Relaxed point defects in CdIn4P4Se (R3m)

Each is one defect in a periodic cell, named by the atoms that it adds and removes. Nearby atoms may have rearranged, and its site needn't be the most stable one. Unless it was free, the lattice is the bulk crystal's, which may come from another functional.

One interstitial In atom (Cd7In29P28Se7, charge +2, atomic moments summing to 0.6 μB), relaxed in r2SCAN:
71
Lattice="-8.3894 -7.2655 0 2.0974 -10.8982 0 0 -2.4218 17.2683" pbc="T T T"
In -6.29 -6.058 1.536
P -6.326 -18.155 2.536
P -4.189 -14.509 2.515
P -6.311 -10.929 2.488
P -2.109 -10.902 2.484
P -4.165 -7.28 2.535
P -0.029 -7.231 2.493
P -2.06 -3.614 2.488
In -0.088 -12.148 3.399
In -4.198 -12.022 3.396
In -2.008 -8.534 3.398
In -0.001 -4.842 3.383
In -6.398 -15.663 3.459
In -6.293 -8.602 3.458
In -4.069 -4.788 3.457
P -4.194 -12.112 5.935
P -0.001 -12.101 5.937
P -2.102 -8.475 5.937
P 0.001 -4.837 5.927
P -6.3 -15.734 5.974
P -6.294 -8.48 5.976
P -4.187 -4.833 5.975
In -4.189 -16.952 6.763
In -6.294 -13.31 6.771
In -2.088 -13.309 6.781
In -4.182 -9.702 6.777
In -0.01 -9.69 6.777
In -2.075 -6.059 6.766
In -0.008 -2.434 6.773
P -4.194 -16.954 9.318
P -6.294 -13.326 9.321
P -2.099 -13.318 9.332
P -4.198 -9.69 9.329
P -0.012 -9.686 9.325
P -2.088 -6.051 9.316
P -0.004 -2.421 9.325
In -6.296 -18.163 10.117
In -4.192 -14.539 10.132
In -6.292 -10.913 10.125
In -2.098 -10.905 10.143
In -4.18 -7.266 10.116
In 0.004 -7.273 10.139
In -2.092 -3.638 10.135
P -6.3 -18.155 12.687
P -4.194 -14.532 12.705
P -6.294 -10.913 12.693
P -2.097 -10.9 12.713
P -4.181 -7.261 12.686
P -0.001 -7.267 12.709
P -2.098 -3.632 12.707
In -6.286 -8.482 13.382
In -6.285 -15.745 13.481
In -2.094 -15.747 13.475
In -4.188 -12.116 13.48
In 0.009 -12.118 13.479
In -2.091 -8.487 13.484
In -0.001 -4.851 13.482
Se -6.337 -15.711 16.114
Se -2.053 -15.719 16.11
Se -4.209 -12.158 16.117
Se -0.046 -12.073 16.115
Se -6.298 -8.467 16.055
Se -2.064 -8.454 16.12
Se -0.012 -4.877 16.117
Cd -4.197 -16.775 17.156
Cd 1.941 -13.395 17.17
Cd -6.309 -13.307 17.247
Cd -2.102 -13.321 17.237
Cd -4.048 -9.779 17.172
Cd -2.105 -6.062 17.248
Cd 0.006 -9.684 17.252

Se in place of one Cd atom (Cd6In28P28Se8, charge +2), loosely relaxed in r2SCAN:
70
Lattice="-8.3894 -7.2655 0 2.0974 -10.8982 0 0 -2.4218 17.2683" pbc="T T T"
Cd -4.221 -14.468 0.012
Cd -2.185 -10.957 0.017
Cd -4.106 -7.28 0.001
Cd 0.024 -7.196 0.017
Cd -2.18 -3.645 0.028
Se -6.293 -18.151 0.092
P -6.293 -18.161 2.347
P -4.177 -14.52 2.511
P -6.312 -10.925 2.498
P -2.145 -10.879 2.514
P -0.031 -7.252 2.513
P -4.17 -7.237 2.503
P -2.1 -3.648 2.522
In -6.297 -15.609 3.347
In -0.122 -12.157 3.335
In -6.18 -8.536 3.321
In -4.216 -12.112 3.383
In -2.101 -8.474 3.385
In -4.195 -4.842 3.387
In -0.006 -4.842 3.385
P -6.299 -15.764 5.893
P -4.203 -12.111 5.93
P 0.017 -12.089 5.884
P -6.314 -8.463 5.875
P -2.114 -8.473 5.936
P -0.011 -4.852 5.932
P -4.193 -4.835 5.934
In -4.188 -16.955 6.741
In -6.295 -13.335 6.738
In -2.087 -13.311 6.736
In -4.209 -9.691 6.743
In 0.004 -2.432 6.731
In -0.01 -9.684 6.752
In -2.103 -6.06 6.771
P -4.204 -16.962 9.307
P -6.291 -13.335 9.305
P -2.086 -13.316 9.304
P -4.201 -9.694 9.315
P 0.005 -9.688 9.319
P -2.106 -6.06 9.338
P -0.001 -2.421 9.3
In -6.289 -18.179 10.137
In -4.18 -14.54 10.109
In -6.294 -10.914 10.113
In -2.088 -10.906 10.132
In -4.205 -7.282 10.136
In 0.007 -7.269 10.132
In -2.087 -3.636 10.13
P -6.288 -18.165 12.727
P -4.183 -14.528 12.691
P -6.287 -10.904 12.704
P -2.088 -10.895 12.723
P -4.197 -7.273 12.728
P 0.009 -7.26 12.72
P -2.096 -3.632 12.719
In -6.27 -15.741 13.488
In -2.094 -15.749 13.491
In -4.181 -12.12 13.49
In 0.017 -12.122 13.511
In -6.292 -8.498 13.494
In -2.082 -8.478 13.496
In 0.01 -4.84 13.49
Se -2.117 -15.753 16.122
Se -6.291 -15.728 16.119
Se -4.196 -12.089 16.122
Se -2.061 -8.451 16.125
Se -0.069 -12.093 16.208
Se -6.242 -8.462 16.186
Se -0.026 -4.904 16.17
Cd -6.243 -13.325 17.263

Se in place of one Cd atom (Cd6In28P28Se8, charge +1, atomic moments summing to 0.6 μB), loosely relaxed in r2SCAN:
70
Lattice="-8.3894 -7.2655 0 2.0974 -10.8982 0 0 -2.4218 17.2683" pbc="T T T"
Cd -4.226 -14.469 0.014
Cd -2.21 -10.971 0
Cd -4.073 -7.329 0.011
Se -6.253 -17.793 0.28
P -6.238 -18.096 2.527
P -4.172 -14.505 2.518
P -6.304 -10.909 2.47
P -2.115 -10.874 2.504
P 0.001 -7.253 2.502
P -4.152 -7.246 2.515
P -2.08 -3.632 2.475
In -4.199 -12.094 3.349
In -0.068 -12.143 3.313
In -6.176 -8.532 3.337
In -4.172 -4.829 3.344
In -6.277 -15.614 3.397
In -2.069 -8.471 3.37
In 0.005 -4.838 3.351
P -6.29 -15.735 5.941
P -4.202 -12.098 5.911
P 0.019 -12.09 5.876
P -6.297 -8.465 5.895
P -2.096 -8.475 5.929
P -4.183 -4.831 5.908
P -0.003 -4.845 5.914
In -4.173 -16.948 6.738
In -2.089 -13.309 6.718
In -4.193 -9.687 6.745
In -2.095 -6.059 6.75
In 0.007 -2.429 6.725
In -6.288 -13.311 6.754
In 0.002 -9.689 6.753
P -4.197 -16.966 9.309
P -6.298 -13.328 9.317
P -2.098 -13.325 9.289
P -4.202 -9.696 9.313
P 0.003 -9.708 9.318
P -2.106 -6.072 9.318
P -0.006 -2.43 9.295
In -6.283 -18.188 10.145
In -4.189 -14.545 10.119
In -6.296 -10.91 10.13
In -2.099 -10.917 10.132
In -4.201 -7.288 10.149
In 0.001 -7.287 10.127
In -2.099 -3.649 10.117
P -6.301 -18.2 12.734
P -4.206 -14.556 12.697
P -6.305 -10.935 12.705
P -2.108 -10.925 12.71
P -4.215 -7.305 12.737
P -0.007 -7.303 12.702
P -2.11 -3.669 12.69
In -6.291 -15.776 13.51
In -2.108 -15.771 13.496
In -0.01 -12.164 13.506
In -4.198 -12.144 13.504
In -6.311 -8.54 13.528
In -2.094 -8.513 13.514
In -0.011 -4.895 13.498
Se -2.121 -15.772 16.12
Se -6.316 -15.739 16.135
Se -4.248 -12.126 16.129
Se -0.153 -12.13 16.144
Se -2.065 -8.446 16.135
Se -0.039 -4.753 16.1
Se -6.183 -8.464 16.216
Cd -6.398 -13.283 17.214
Cd -2.073 -6.008 17.223
Cd 0.001 -9.709 17.253

Se in place of one In atom (Cd7In27P28Se8, charge +1), relaxed in r2SCAN:
70
Lattice="-8.3894 -7.2655 0 2.0974 -10.8982 0 0 -2.4218 17.2683" pbc="T T T"
Cd -2.108 -10.907 0.003
Cd -2.09 -3.635 0.009
P -6.294 -18.148 2.515
P -4.181 -14.533 2.491
P -6.295 -10.882 2.498
P -2.099 -10.9 2.526
P -4.194 -7.257 2.5
P -0.014 -7.268 2.498
P -2.086 -3.625 2.53
In -6.286 -15.721 3.276
In -4.207 -12.123 3.281
In 0.012 -12.106 3.33
In -6.284 -8.466 3.314
In -2.105 -8.482 3.322
In 0.024 -4.859 3.3
In -4.179 -4.849 3.325
P -6.301 -15.738 5.89
P -4.207 -12.107 5.895
P 0.022 -12.082 5.908
P -2.119 -8.492 5.901
P -6.307 -8.447 5.894
P -0.004 -4.851 5.909
P -4.179 -4.826 5.905
Se -6.265 -13.343 6.741
In -2.071 -13.318 6.747
In -4.161 -16.936 6.759
In -4.229 -9.657 6.764
In -0.027 -9.672 6.773
In -2.111 -6.091 6.762
In 0.015 -2.404 6.762
P -4.199 -16.957 9.319
P -6.292 -13.328 9.348
P -2.094 -13.31 9.314
P -4.197 -9.685 9.323
P -0.001 -9.689 9.329
P -2.107 -6.051 9.322
P -0.007 -2.419 9.322
In -4.159 -14.55 10.148
In -6.293 -10.88 10.148
In -6.29 -18.169 10.157
In -2.096 -10.902 10.158
In -4.195 -7.271 10.157
In -0.026 -7.282 10.153
In -2.097 -3.635 10.154
P -6.295 -18.167 12.724
P -4.197 -14.526 12.719
P -6.294 -10.905 12.715
P -2.097 -10.895 12.724
P -4.199 -7.263 12.722
P 0.004 -7.26 12.721
P -2.103 -3.63 12.721
In -6.286 -15.751 13.523
In -2.095 -15.746 13.531
In -4.188 -12.112 13.528
In 0.002 -12.116 13.535
In -6.289 -8.486 13.523
In -2.093 -8.477 13.524
In -0.002 -4.845 13.529
Se -6.295 -15.742 16.141
Se -4.196 -12.109 16.145
Se -6.294 -8.484 16.14
Se -2.098 -8.468 16.142
Se -0.005 -4.835 16.146
Se -2.092 -15.745 16.15
Se -0.012 -12.114 16.153
Cd -4.193 -16.959 17.241
Cd -6.298 -13.318 17.246
Cd -0.005 -9.688 17.248
Cd 2.094 -13.312 17.263
Cd -4.191 -9.687 17.253

P in place of one Cd atom (Cd6In28P29Se7, charge +3), loosely relaxed in r2SCAN:
70
Lattice="-8.3894 -7.2655 0 2.0974 -10.8982 0 0 -2.4218 17.2683" pbc="T T T"
Cd -4.314 -14.445 0.049
Cd -2.142 -11.05 0.05
Cd -6.139 -10.846 0.037
Cd 0.02 -7.189 0.046
Cd -4.115 -7.311 0.059
Cd -2.185 -3.66 0.063
P -6.3 -18.154 2.133
P -4.181 -14.515 2.527
P -6.312 -10.922 2.516
P -2.142 -10.875 2.527
P -0.041 -7.254 2.526
P -4.183 -7.228 2.534
P -2.094 -3.642 2.54
In -6.301 -15.646 3.295
In -0.084 -12.131 3.291
In -6.22 -8.52 3.284
In -4.212 -12.109 3.393
In -2.11 -8.473 3.392
In -4.193 -4.831 3.393
In -0.007 -4.847 3.392
P -6.301 -15.778 5.858
P -4.206 -12.105 5.935
P 0.033 -12.071 5.857
P -6.331 -8.453 5.852
P -2.117 -8.47 5.94
P -0.01 -4.852 5.938
P -4.192 -4.824 5.939
In -4.189 -16.951 6.721
In -6.294 -13.351 6.716
In -2.071 -13.294 6.712
In -4.221 -9.682 6.726
In -0.008 -9.676 6.745
In 0.001 -2.429 6.723
In -2.107 -6.059 6.769
P -4.196 -16.961 9.297
P -6.292 -13.342 9.294
P -2.076 -13.306 9.293
P -4.196 -9.694 9.313
P 0.006 -9.67 9.324
P -2.114 -6.065 9.347
P 0.002 -2.42 9.303
In -6.286 -18.169 10.107
In -4.172 -14.537 10.08
In -6.287 -10.922 10.082
In -2.076 -10.904 10.124
In -4.214 -7.291 10.139
In 0.004 -7.251 10.144
In -2.089 -3.639 10.107
P -6.291 -18.142 12.721
P -4.182 -14.532 12.671
P -6.268 -10.924 12.7
P -2.056 -10.903 12.744
P -2.118 -3.651 12.722
P -4.222 -7.303 12.757
P -0.004 -7.232 12.761
In -2.121 -15.774 13.491
In -6.273 -15.713 13.483
In -4.152 -12.134 13.475
In 0.054 -12.148 13.467
In -6.337 -8.526 13.451
In -2.088 -8.485 13.507
In 0.009 -4.796 13.469
Se -2.155 -15.837 16.125
Se -6.34 -15.656 16.116
Se -4.089 -12.085 16.113
Se -2.09 -8.464 16.141
Se 0.23 -12.269 16.34
Se -6.558 -8.628 16.333
Se 0.005 -4.553 16.332
P -0.003 -2.424 17.226

P in place of one In atom (Cd7In27P29Se7, charge +2), relaxed in r2SCAN:
70
Lattice="-8.3894 -7.2655 0 2.0974 -10.8982 0 0 -2.4218 17.2683" pbc="T T T"
Cd -6.298 -18.118 0.035
Cd -2.14 -10.934 0.035
Cd -2.067 -3.626 0.02
P -4.168 -14.545 2.481
P -6.298 -10.867 2.498
P -4.188 -7.256 2.476
P -0.026 -7.283 2.497
P -6.306 -18.109 2.574
P -2.141 -10.936 2.575
P -2.047 -3.635 2.562
In -6.282 -15.664 3.306
In -4.264 -12.16 3.303
In 0.004 -12.11 3.34
In -2.122 -8.502 3.314
In -6.284 -8.444 3.305
In -4.156 -4.855 3.306
In 0.069 -4.891 3.31
P 0.005 -12.091 5.919
P -2.148 -8.55 5.898
P -6.335 -8.4 5.888
P -4.104 -4.824 5.892
P -6.276 -15.441 6.006
P -4.459 -12.253 6.007
P 0.233 -4.997 6.007
In -4.114 -16.877 6.78
P -6.285 -13.33 6.762
In -2.099 -13.337 6.784
In -4.298 -9.683 6.783
In -0.011 -9.655 6.787
In -2.053 -6.15 6.782
In 0.03 -2.432 6.778
P -6.292 -13.318 9.028
P -4.204 -16.958 9.323
P -2.091 -13.297 9.329
P -4.196 -9.685 9.326
P 0.008 -9.69 9.332
P -2.113 -6.047 9.326
P -0.021 -2.421 9.324
In -4.169 -14.54 10.091
In -6.299 -10.882 10.09
In -0.015 -7.27 10.093
In -6.291 -18.172 10.174
In -2.093 -10.89 10.175
In -4.199 -7.269 10.168
In -2.101 -3.637 10.176
P -6.298 -18.178 12.733
P -4.22 -14.512 12.668
P -6.298 -10.937 12.664
P -2.089 -10.884 12.732
P -4.2 -7.266 12.722
P 0.035 -7.238 12.669
P -2.112 -3.631 12.734
In -6.284 -15.754 13.514
In -2.117 -15.743 13.516
In -4.185 -12.109 13.517
In -6.287 -8.514 13.497
In -2.068 -8.455 13.5
In -0.004 -4.841 13.537
In -0.003 -12.12 13.561
Se -2.089 -15.752 16.144
Se -6.293 -15.736 16.133
Se -4.193 -12.112 16.133
Se -6.298 -8.5 16.12
Se -2.077 -8.442 16.123
Se -0.038 -12.129 16.184
Se 0.002 -4.801 16.159
Cd -4.192 -16.971 17.214
Cd -6.299 -13.312 17.234
Cd -4.174 -9.678 17.218
Cd -0.004 -9.69 17.233

P in place of one In atom (Cd7In27P29Se7, charge +1, atomic moments summing to 0.5 μB), loosely relaxed in r2SCAN:
70
Lattice="-8.3894 -7.2655 0 2.0974 -10.8982 0 0 -2.4218 17.2683" pbc="T T T"
Cd -6.298 -18.13 0.028
Cd -2.131 -10.927 0.032
Cd -2.073 -3.625 0.023
P -4.181 -14.534 2.497
P -6.298 -10.876 2.512
P -4.191 -7.253 2.492
P -0.018 -7.269 2.508
P -6.301 -18.115 2.557
P -2.127 -10.919 2.561
P -2.065 -3.628 2.552
In -6.286 -15.683 3.336
In -4.24 -12.141 3.339
In 0.007 -12.103 3.346
In -6.286 -8.454 3.319
In -2.111 -8.489 3.327
In 0.043 -4.871 3.346
In -4.171 -4.846 3.324
P 0.019 -12.078 5.92
P -2.131 -8.513 5.905
P -6.319 -8.424 5.898
P -4.155 -4.819 5.905
P -6.292 -15.533 5.988
P -4.366 -12.208 5.988
P 0.145 -4.949 5.985
P -6.276 -13.334 6.74
In 0.021 -2.44 6.75
In -4.162 -16.894 6.759
In -2.096 -13.311 6.754
In -4.257 -9.69 6.756
In 0.001 -9.647 6.768
In -2.076 -6.1 6.755
P -6.285 -13.334 9.096
P -4.201 -16.96 9.315
P -2.092 -13.305 9.316
P -4.195 -9.689 9.315
P 0.01 -9.69 9.323
P -2.106 -6.053 9.315
P -0.011 -2.43 9.311
In -4.181 -14.538 10.097
In -6.293 -10.913 10.085
In 0.005 -7.266 10.096
In -6.287 -18.18 10.156
In -2.09 -10.896 10.157
In -4.195 -7.274 10.151
In -2.099 -3.64 10.156
P -6.296 -18.176 12.725
P -4.211 -14.521 12.681
P -6.296 -10.929 12.668
P -2.094 -10.891 12.724
P -4.199 -7.267 12.717
P 0.024 -7.249 12.679
P -2.106 -3.634 12.724
In -6.285 -15.753 13.517
In -2.109 -15.745 13.521
In -4.189 -12.114 13.521
In -0.002 -12.121 13.548
In -6.288 -8.51 13.502
In -2.077 -8.464 13.508
In 0.001 -4.846 13.531
Se -2.092 -15.753 16.148
Se -6.295 -15.741 16.139
Se -4.197 -12.111 16.141
Se -6.297 -8.493 16.127
Se -2.084 -8.452 16.133
Se -0.031 -12.125 16.172
Se 0.003 -4.814 16.155
Cd -4.194 -16.968 17.239
Cd -4.18 -9.679 17.24
Cd -6.298 -13.318 17.255
Cd -0.005 -9.692 17.253

Cd in place of one Se atom (Cd8In28P28Se6, charge +2), relaxed in r2SCAN:
70
Lattice="-8.3894 -7.2655 0 2.0974 -10.8982 0 0 -2.4218 17.2683" pbc="T T T"
Cd -2.073 -10.868 0.019
Cd -2.099 -3.631 0.018
Cd -0.024 -0.034 0.036
Cd -3.839 -14.731 0.139
Cd -6.293 -10.529 0.161
Cd -0.342 -7.448 0.155
P -6.298 -18.183 2.528
P -2.086 -10.877 2.516
P -4.205 -7.262 2.499
P -2.121 -3.625 2.517
P -4.206 -14.523 2.568
P -6.296 -10.902 2.59
P 0.002 -7.257 2.58
In -6.29 -15.785 3.363
In -4.155 -12.092 3.363
In -0.006 -12.115 3.366
In -6.283 -8.455 3.389
In -2.124 -8.48 3.381
In -4.179 -4.867 3.379
In -0.037 -4.825 3.374
P -6.292 -15.741 5.92
P -4.192 -12.108 5.92
P -0.005 -12.105 5.925
P -6.293 -8.475 5.941
P -2.101 -8.47 5.932
P -4.198 -4.841 5.934
P -0.007 -4.84 5.927
In -4.193 -16.956 6.742
In -6.288 -13.324 6.722
In -2.093 -13.322 6.739
In -4.189 -9.695 6.736
In 0.004 -9.69 6.732
In -2.093 -6.056 6.743
In -0.003 -2.425 6.736
P -4.188 -16.952 9.312
P -6.29 -13.319 9.298
P -2.089 -13.319 9.309
P -4.191 -9.688 9.303
P -0.002 -9.687 9.306
P -2.102 -6.049 9.313
P 0.001 -2.426 9.307
In -6.286 -18.17 10.082
In -4.186 -14.532 10.091
In -6.282 -10.903 10.098
In -2.093 -10.904 10.107
In -4.187 -7.277 10.111
In 0.006 -7.27 10.088
In -2.089 -3.638 10.119
P -6.289 -18.188 12.687
P -4.162 -14.518 12.695
P -6.29 -10.888 12.682
P -2.101 -10.905 12.692
P -4.181 -7.268 12.696
P -0.022 -7.249 12.697
P -2.091 -3.629 12.702
In -6.283 -15.746 13.259
In -2.07 -15.762 13.484
In -4.202 -12.099 13.474
In -0.009 -12.116 13.475
In -6.265 -8.48 13.473
In -2.095 -8.504 13.484
In 0.02 -4.829 13.476
Se -2.091 -15.695 16.119
Se -4.19 -12.134 16.115
Se 0.041 -12.098 16.114
Se -6.35 -8.489 16.111
Se -2.121 -8.467 16.122
Se -0.004 -4.872 16.115
Cd -6.281 -15.758 16.264
Cd -4.235 -9.697 17.256

Cd in place of one Se atom (Cd8In28P28Se6, charge -2), relaxed in r2SCAN:
70
Lattice="-8.3894 -7.2655 0 2.0974 -10.8982 0 0 -2.4218 17.2683" pbc="T T T"
Cd -0.019 -6.51 0.098
Cd -3.897 -14.311 0.166
Cd -6.748 -11.387 0.195
P -6.267 -18.146 2.457
P -2.07 -10.894 2.462
P -4.177 -7.302 2.463
P -0.013 -7.28 2.549
P -2.035 -3.664 2.494
P -6.272 -10.894 2.631
P -4.082 -14.558 2.658
In -6.261 -15.734 3.298
In -4.145 -12.115 3.346
In 0.036 -12.12 3.262
In -6.273 -8.461 3.335
In -2.089 -8.505 3.345
In -4.097 -4.904 3.356
In 0.041 -4.888 3.415
P -6.291 -15.748 5.894
P -4.166 -12.106 5.932
P 0.024 -12.107 5.852
P -6.291 -8.473 5.915
P -2.112 -8.491 5.929
P -4.158 -4.864 5.931
P -0.005 -4.872 5.963
In -4.181 -16.953 6.721
In -6.264 -13.335 6.736
In -2.05 -13.329 6.711
In 0.002 -9.702 6.722
In 0.008 -2.445 6.708
In -4.198 -9.7 6.767
In -2.095 -6.084 6.781
P -4.209 -16.955 9.279
P -6.291 -13.338 9.303
P -2.071 -13.31 9.276
P -4.208 -9.693 9.337
P -0.019 -9.702 9.295
P -2.134 -6.054 9.326
P 0.004 -2.474 9.264
In -6.295 -18.223 10.062
In -4.16 -14.533 10.11
In -0.025 -7.272 10.114
In -6.293 -10.929 10.164
In -2.103 -10.917 10.176
In -4.224 -7.269 10.16
In -2.092 -3.631 10.163
P -6.318 -18.219 12.578
P -4.233 -14.561 12.636
P -0.071 -7.264 12.647
P -0.023 -14.508 12.732
P -6.312 -10.914 12.731
P -4.245 -7.26 12.72
P -2.145 -10.925 12.753
In -6.375 -15.805 13.488
In -2.139 -15.73 13.524
In -6.343 -8.48 13.54
In -2.134 -8.483 13.525
In -0.027 -4.873 13.535
In -4.237 -12.192 13.569
In 0.015 -12.079 13.564
Cd -5.976 -16.035 16.061
Se -1.836 -15.558 16.13
Se -2.371 -8.533 16.131
Se 0.057 -4.72 16.147
Se -4.438 -12.455 16.189
Se 0.055 -11.671 16.178
Se -6.238 -8.368 16.159
Cd -2.022 -13.089 17.185
Cd 2.059 -13.139 17.179
Cd -4.402 -9.984 17.194
Cd -1.988 -6.097 17.214

Cd in place of one Se atom (Cd8In28P28Se6, charge +1, atomic moments summing to 0.5 μB), relaxed in r2SCAN:
70
Lattice="-8.3894 -7.2655 0 2.0974 -10.8982 0 0 -2.4218 17.2683" pbc="T T T"
Cd -0.017 -0.03 0.007
Cd -3.912 -14.675 0.147
Cd -6.304 -10.648 0.183
Cd -0.253 -7.389 0.173
P -6.296 -18.171 2.508
P -2.093 -10.883 2.498
P -4.206 -7.26 2.489
P -2.111 -3.625 2.496
P -4.193 -14.531 2.595
P -6.296 -10.878 2.632
P -0.021 -7.266 2.62
In -0.003 -12.112 3.339
In -6.294 -15.776 3.358
In -4.162 -12.095 3.36
In -2.138 -8.491 3.381
In -6.286 -8.438 3.389
In -4.166 -4.865 3.369
In -0.031 -4.827 3.367
P -6.292 -15.743 5.919
P -4.188 -12.104 5.92
P 0 -12.104 5.9
P -6.295 -8.464 5.94
P -2.114 -8.475 5.935
P -4.19 -4.84 5.925
P -0.011 -4.84 5.922
In -4.187 -16.948 6.746
In -6.289 -13.321 6.718
In -2.084 -13.319 6.733
In 0 -9.692 6.726
In -2.096 -6.059 6.747
In -0.002 -2.427 6.731
In -4.198 -9.695 6.752
P -4.186 -16.952 9.306
P -6.289 -13.321 9.288
P -2.083 -13.317 9.298
P -4.193 -9.689 9.317
P -0.005 -9.691 9.292
P -2.1 -6.055 9.311
P 0.001 -2.43 9.296
In -6.287 -18.173 10.082
In -4.181 -14.531 10.092
In -6.287 -10.91 10.111
In -2.089 -10.907 10.121
In -4.187 -7.273 10.126
In 0.01 -7.275 10.098
In -2.087 -3.641 10.122
P -6.287 -18.17 12.646
P -4.183 -14.527 12.657
P -6.29 -10.898 12.691
P -2.095 -10.905 12.704
P -4.187 -7.269 12.708
P 0.01 -7.274 12.67
P -2.086 -3.634 12.707
In -6.266 -15.761 13.487
In -2.096 -15.742 13.462
In -4.193 -12.128 13.463
In 0.024 -12.108 13.461
In -6.295 -8.477 13.455
In -2.074 -8.485 13.472
In 0.017 -4.869 13.462
Se -2.108 -15.693 16.112
Se -4.228 -12.144 16.116
Se 0.043 -12.07 16.114
Se -6.348 -8.457 16.106
Se -2.105 -8.484 16.121
Se 0.015 -4.882 16.114
Cd -6.3 -15.744 16.29
Cd -4.242 -9.697 17.237
Cd -2.083 -13.275 17.26
Cd -2.101 -6.055 17.257

Cd in place of one Se atom (Cd8In28P28Se6, charge -1, atomic moments summing to 0.5 μB), relaxed in r2SCAN:
70
Lattice="-8.3894 -7.2655 0 2.0974 -10.8982 0 0 -2.4218 17.2683" pbc="T T T"
Cd -3.866 -14.542 0.079
Cd -6.798 -11.308 0.19
Cd -0.043 -6.604 0.187
P -6.288 -18.142 2.469
P -2.09 -10.88 2.467
P -4.202 -7.286 2.479
P -2.069 -3.644 2.496
P -4.141 -14.541 2.576
P -6.31 -10.88 2.622
P -0.046 -7.265 2.621
In -6.286 -15.737 3.312
In -4.173 -12.102 3.316
In 0.015 -12.104 3.28
In -6.296 -8.454 3.347
In -4.141 -4.878 3.346
In -2.128 -8.501 3.375
In 0.004 -4.857 3.441
P -6.287 -15.742 5.898
P -4.18 -12.107 5.902
P 0.017 -12.093 5.859
P -6.294 -8.469 5.921
P -2.122 -8.483 5.946
P -4.171 -4.847 5.918
P -0.015 -4.853 5.981
In -4.18 -16.95 6.724
In -6.274 -13.329 6.73
In -2.06 -13.311 6.699
In 0.001 -9.688 6.726
In 0.002 -2.426 6.72
In -4.204 -9.706 6.763
In -2.104 -6.072 6.785
P -4.188 -16.958 9.283
P -6.285 -13.339 9.296
P -2.055 -13.303 9.263
P -4.198 -9.698 9.335
P -0.007 -9.696 9.298
P -2.109 -6.055 9.343
P 0.016 -2.461 9.275
In -6.284 -18.209 10.057
In -4.144 -14.526 10.065
In 0.001 -7.28 10.143
In -6.281 -10.933 10.15
In -2.09 -10.915 10.169
In -4.2 -7.276 10.155
In -2.081 -3.626 10.154
P -6.273 -18.22 12.583
P -4.145 -14.53 12.595
P -6.281 -10.926 12.721
P -4.186 -7.269 12.724
P 0.024 -7.299 12.698
P -2.068 -3.607 12.73
P -2.111 -10.925 12.753
In -6.191 -15.812 13.455
In -2.081 -15.733 13.488
In -6.296 -8.495 13.493
In -2.072 -8.491 13.535
In 0.011 -4.89 13.514
In -4.202 -12.178 13.566
In 0.046 -12.075 13.559
Cd -6.076 -16.004 16.082
Se -1.969 -15.553 16.117
Se -6.281 -8.465 16.129
Se -0.024 -4.754 16.142
Se -4.459 -12.422 16.185
Se 0.047 -11.694 16.182
Se -2.324 -8.519 16.155
Cd 2.009 -13.189 17.209
Cd -2.057 -13.068 17.202
Cd -4.36 -9.966 17.225
Cd -2.098 -6.062 17.225

Cd in place of one P atom (Cd8In28P27Se7, charge +1), relaxed in r2SCAN:
70
Lattice="-8.3894 -7.2655 0 2.0974 -10.8982 0 0 -2.4218 17.2683" pbc="T T T"
Cd -2.038 -10.94 0.037
Cd 0.054 -7.315 0.014
Cd -4.201 -14.526 0.052
Cd -2.119 -3.625 0.076
Cd -6.318 -18.141 2.452
P -6.327 -10.976 2.485
P -2.325 -10.884 2.541
P -0.124 -7.156 2.521
P -4.065 -7.144 2.48
P -4.325 -14.667 2.56
P -2.127 -3.417 2.582
In -6.054 -8.543 3.122
In -4.325 -12.231 3.402
In -2.129 -8.474 3.398
In -4.199 -4.756 3.388
In -0.094 -4.729 3.38
In -0.272 -11.901 3.545
In -6.539 -15.524 3.569
P -6.34 -8.445 5.762
P -4.222 -4.817 5.949
P -0.029 -4.818 5.938
P -4.239 -12.115 5.957
P -2.132 -8.458 5.957
P -6.353 -15.717 6.064
P -0.074 -12.086 6.056
In -4.205 -16.975 6.729
In -4.251 -9.672 6.717
In -0.003 -2.395 6.727
In -6.33 -13.278 6.827
In -2.158 -13.328 6.838
In -2.116 -6.032 6.766
In -0.068 -9.676 6.86
P -4.208 -16.974 9.31
P -4.205 -9.686 9.307
P -2.096 -6.038 9.331
P 0.006 -2.418 9.309
P -6.303 -13.317 9.378
P -2.122 -13.328 9.392
P -0.026 -9.69 9.404
In -4.184 -7.268 10.127
In -6.297 -18.183 10.162
In -4.207 -14.569 10.169
In -6.288 -10.894 10.162
In -2.117 -10.91 10.201
In -0.01 -7.266 10.168
In -2.087 -3.625 10.162
P -6.279 -18.19 12.741
P -4.179 -14.552 12.743
P -6.268 -10.909 12.734
P -4.149 -7.263 12.697
P 0.022 -7.289 12.729
P -2.078 -3.637 12.749
P -2.074 -10.916 12.79
In -6.265 -15.773 13.519
In -2.073 -15.764 13.541
In -4.175 -12.136 13.547
In -6.237 -8.478 13.463
In -2.068 -8.487 13.546
In 0.025 -4.878 13.489
In 0.038 -12.139 13.606
Se -6.266 -15.806 16.137
Se -6.07 -8.407 16.078
Se 0.035 -5.011 16.112
Se -2.095 -15.765 16.176
Se -4.137 -12.137 16.173
Se -1.994 -8.447 16.165
Se 0.158 -12.211 16.279
Cd -8.018 -9.855 16.937
Cd -6.215 -13.406 17.25
Cd -4.049 -9.713 17.246
